Relaxed surfaces of K2Th2Se5 (Cmcm)

Miller indices refer to the conventional cell with roughly a = 4.2 Å, b = 15.2 Å, c = 18.0 Å. A slab's termination, or an adsorbate's site, needn't be the most stable one. Unless it was free, the lattice is the bulk crystal's, which may come from another functional.

A (010) slab (16 K, 40 Se and 16 Th atoms), relaxed in r2SCAN+rVV10:
72
Lattice="8.5624 0 0 0 17.8814 0 0 0 30.8544" pbc="T T F"
K 0 0.011 7.961
K 0 8.93 7.961
K 2.186 13.411 8.814
K 6.377 13.411 8.814
Se 4.281 2.355 9.377
Se 4.281 6.585 9.377
Se 0 2.621 9.452
Se 0 6.32 9.452
Se 2.115 9.93 10.157
Se 6.447 9.93 10.157
Se 2.115 16.892 10.157
Se 6.447 16.892 10.157
Se 0 13.411 10.817
Se 4.281 13.411 10.899
Th 2.164 2.007 11.171
Th 6.399 2.007 11.171
Th 2.164 6.934 11.171
Th 6.399 6.934 11.171
Th 0 10.825 12.049
Th 4.281 10.794 12.01
Th 0 15.997 12.049
Th 4.281 16.028 12.01
Se 2.163 4.47 12.577
Se 6.4 4.47 12.577
Se 0 0.916 12.992
Se 4.281 0.917 13.018
Se 0 8.025 12.992
Se 4.281 8.024 13.018
Se 2.159 11.554 13.768
Se 6.403 11.554 13.768
Se 2.159 15.268 13.768
Se 6.403 15.268 13.768
K 0 4.47 15.05
K 4.281 4.47 15.091
K 2.136 0 15.427
K 6.427 0 15.427
K 2.136 8.941 15.427
K 6.427 8.941 15.427
K 0 13.411 15.804
K 4.281 13.411 15.763
Se 2.159 2.613 17.086
Se 6.403 2.613 17.086
Se 2.159 6.328 17.086
Se 6.403 6.328 17.086
Se 4.281 9.858 17.837
Se 4.281 16.964 17.837
Se 0 9.856 17.863
Se 0 16.966 17.863
Se 2.163 13.411 18.278
Se 6.4 13.411 18.278
Th 0 1.885 18.805
Th 4.281 1.853 18.844
Th 0 7.056 18.805
Th 4.281 7.087 18.844
Th 2.164 10.947 19.683
Th 6.399 10.947 19.683
Th 2.164 15.875 19.683
Th 6.399 15.875 19.683
Se 0 4.47 20.038
Se 4.281 4.47 19.956
Se 2.115 0.989 20.698
Se 6.447 0.989 20.698
Se 2.115 7.951 20.698
Se 6.447 7.951 20.698
Se 0 11.561 21.402
Se 0 15.261 21.402
Se 4.281 11.296 21.477
Se 4.281 15.526 21.477
K 2.186 4.47 22.041
K 6.377 4.47 22.041
K 0 8.951 22.893
K 0 17.871 22.893

A (010) slab (8 K, 20 Se and 8 Th atoms), relaxed in r2SCAN+rVV10 with the first 18 atoms held:
36
Lattice="4.2812 0 0 0 17.8814 0 0 0 31.3838" pbc="T T F"
Th 2.141 10.922 12.187
Th 2.141 15.9 12.187
Se 0 4.47 12.947
Se 2.141 0.853 13.303
Se 2.141 8.088 13.303
Se 0 11.565 13.969
Se 0 15.257 13.969
K 2.141 4.47 15.427
K 0 0 15.692
K 0 8.941 15.692
K 2.141 13.411 15.957
Se 0 2.624 17.415
Se 0 6.317 17.415
Se 2.141 9.794 18.08
Se 2.141 17.028 18.08
Se 0 13.411 18.437
Th 2.141 1.981 19.197
Th 2.141 6.96 19.197
K 2.141 9.273 8.203
K 2.141 17.549 8.203
K 0 4.47 8.296
Se 2.141 2.483 9.709
Se 2.141 6.458 9.709
Se 0 9.754 10.442
Se 0 17.068 10.442
Se 2.141 13.411 10.846
Th 0 1.954 11.638
Th 0 6.987 11.638
Th 0 10.865 19.837
Th 0 15.957 19.837
Se 2.141 4.47 20.553
Se 0 0.83 20.814
Se 0 8.111 20.814
Se 2.141 11.47 21.645
Se 2.141 15.352 21.645
K 0 13.411 23.118

A (130) slab (16 K, 40 Se and 16 Th atoms), relaxed in r2SCAN+rVV10:
72
Lattice="9.963 0 0 0 17.8814 0 0 0 28.4475" pbc="T T F"
Se 2.103 4.47 7.819
K 8.608 4.47 7.988
Se 5.874 2.585 8.446
Se 5.874 6.355 8.446
Th 3.274 2.081 8.877
Th 3.274 6.86 8.877
K 7.194 9.031 9.115
K 7.194 17.791 9.115
Se 0.478 0.849 9.278
Se 0.478 8.092 9.278
Se 3.9 9.76 9.258
Se 3.9 17.062 9.258
Th 1.405 10.751 10.108
Th 1.405 16.071 10.108
Se 8.644 11.53 10.43
Se 8.644 15.292 10.43
Se 2.41 13.411 10.473
K 5.751 13.411 10.673
K 6.038 4.47 11.161
Se 9.311 4.47 11.154
Se 3.121 2.664 11.636
Se 3.121 6.276 11.636
Th 0.379 1.995 11.996
Th 0.379 6.945 11.996
K 4.525 0 12.459
Se 7.674 0.84 12.499
Se 7.674 8.101 12.499
K 4.525 8.941 12.459
Se 1.31 9.815 12.776
Se 1.31 17.007 12.776
Th 8.499 10.919 13.214
Th 8.499 15.903 13.214
Se 5.762 11.566 13.645
Se 5.762 15.256 13.645
K 2.865 13.411 13.896
Se 9.567 13.411 14.046
Se 6.524 4.47 14.402
K 3.263 4.47 14.551
Se 0.367 2.625 14.803
Se 0.367 6.315 14.803
Th 7.592 1.978 15.234
Th 7.592 6.963 15.234
Se 4.818 0.874 15.672
Se 4.818 8.066 15.672
Se 8.417 9.781 15.949
Se 8.417 17.041 15.949
K 1.603 0 15.989
K 1.603 8.94 15.989
Th 5.749 10.936 16.452
Th 5.749 15.886 16.452
Se 3.007 11.605 16.812
Se 3.007 15.217 16.812
K 0.09 13.411 17.286
Se 6.781 13.411 17.293
K 0.377 4.47 17.774
Se 7.448 2.59 18.017
Se 3.718 4.47 17.974
Se 7.448 6.351 18.017
Th 4.723 1.81 18.34
Th 4.723 7.131 18.34
Se 2.229 0.819 19.19
Se 2.229 8.122 19.19
Se 5.65 9.79 19.17
Se 5.65 17.032 19.17
K 8.898 0.091 19.333
K 8.898 8.85 19.333
Th 2.854 11.022 19.57
Th 2.854 15.801 19.57
Se 0.254 11.526 20.001
Se 0.254 15.296 20.001
K 7.483 13.411 20.459
Se 4.025 13.411 20.628

A (001) slab (8 K, 20 Se and 8 Th atoms), relaxed in r2SCAN+rVV10:
36
Lattice="7.9123 0 0 -2.3165 8.2431 0 0 0 33.5014" pbc="T T F"
K -0.565 2.179 7.705
Se 4.436 3.211 8.025
Se 0.641 4.673 9.404
Se 1.655 0.477 9.576
Th 2.917 3.042 10.185
Th 1.426 7.101 10.533
Se 5 1.294 11.486
Se 3.777 5.632 11.461
K 6.696 4.068 11.989
K 7.863 0.038 12.274
Se 1.704 2.714 13.131
Se 0.422 6.781 13.188
Th 3.913 1.137 14.286
Th 2.785 5.204 14.264
Se 5.132 3.667 14.794
Se 3.869 7.766 14.939
K -0.369 2.124 16.733
Se 1.434 4.853 16.741
Se 2.592 0.731 16.76
K -1.527 6.246 16.768
Se 5.027 3.644 18.562
Se 3.974 7.788 18.707
Th 3.943 1.082 19.237
Th 2.755 5.258 19.215
Se 1.581 2.659 20.314
Se 0.546 6.836 20.371
K 6.705 4.16 21.228
K 5.538 8.19 21.512
Se 4.935 1.51 22.041
Se 3.841 5.416 22.016
Th 2.584 2.979 22.968
Th 1.759 7.163 23.317
Se 0.497 4.599 23.925
Se 1.799 0.551 24.098
Se 3.278 7.333 25.476
K -1.723 6.3 25.796

A (021) slab (8 K, 20 Se and 8 Th atoms), relaxed in r2SCAN+rVV10 with the first 21 atoms held:
36
Lattice="4.2812 0 0 2.1406 19.4362 0 0 0 31.6312" pbc="T T F"
Se 2.141 16.399 12.087
Se 4.281 2.834 12.286
Th 2.141 19.225 12.37
K 4.281 6.994 12.822
Se 4.281 12.932 13.177
Se 2.141 9.472 13.927
Th 2.141 14.645 14.321
Se 4.281 19.332 14.261
K 2.141 2.985 14.818
Th 4.281 10.762 15.315
Se 2.141 6.075 15.374
Se 4.281 15.935 15.708
Se 2.141 12.475 16.459
K 2.141 18.412 16.813
Se 4.281 3.137 17.35
Th 4.281 6.181 17.266
Se 4.281 9.008 17.549
K 4.281 14.196 18.322
Se 4.281 19.384 19.095
Se 2.141 5.819 19.294
Th 2.141 2.774 19.377
K 4.281 0.162 8.076
Se 4.281 3.203 8.379
Th 2.141 3.467 10.262
Se 2.141 0.189 10.36
Se 2.141 6.196 10.629
K 2.141 11.311 11.372
K 2.141 9.889 19.642
Se 2.141 15.944 20.049
Se 4.281 12.245 21.126
Se 4.281 2.916 21.298
Th 4.281 17.686 21.331
Th 2.141 13.966 22.045
Se 2.141 18.754 22.878
K 2.141 1.78 23.369
Se 4.281 15.345 23.37
